Relaxed crystal structures

LiLaS2 (R-3m), relaxed in r2SCAN:
{"group": "R-3m", "cell": {"a": 4.162, "c": 18.599}, "sites": [["Li", "3a", 0, 0, 0], ["La", "3b", 0, 0, 0.5], ["S", "6c", 0, 0, 0.2524]]}

Na2LaYS4 (R-3m), relaxed in r2SCAN+rVV10:
{"group": "R-3m", "cell": {"a": 4.082, "c": 39.449}, "sites": [["La", "3a", 0, 0, 0], ["Y", "3b", 0, 0, 0.5], ["Na", "6c", 0, 0, 0.2481], ["S", "6c", 0, 0, 0.1295], ["S", "6c", 0, 0, 0.3746]]}

Ca2La2O2S3 (R-3m), relaxed in r2SCAN+rVV10:
{"group": "R-3m", "cell": {"a": 4.034, "c": 40.403}, "sites": [["S", "3a", 0, 0, 0], ["Ca", "6c", 0, 0, 0.2929], ["S", "6c", 0, 0, 0.4137], ["La", "6c", 0, 0, 0.1289], ["O", "6c", 0, 0, 0.1887]]}

Na2LaAcS4 (R-3m), relaxed in r2SCAN+rVV10:
{"group": "R-3m", "cell": {"a": 4.277, "c": 39.41}, "sites": [["La", "3a", 0, 0, 0], ["Ac", "3b", 0, 0, 0.5], ["Na", "6c", 0, 0, 0.2515], ["S", "6c", 0, 0, 0.1247], ["S", "6c", 0, 0, 0.3722]]}

NaLiLa2S4 (R-3m), relaxed in r2SCAN+rVV10:
{"group": "R-3m", "cell": {"a": 4.179, "c": 38.055}, "sites": [["Na", "3a", 0, 0, 0], ["Li", "3b", 0, 0, 0.5], ["La", "6c", 0, 0, 0.2468], ["S", "6c", 0, 0, 0.128], ["S", "6c", 0, 0, 0.3783]]}
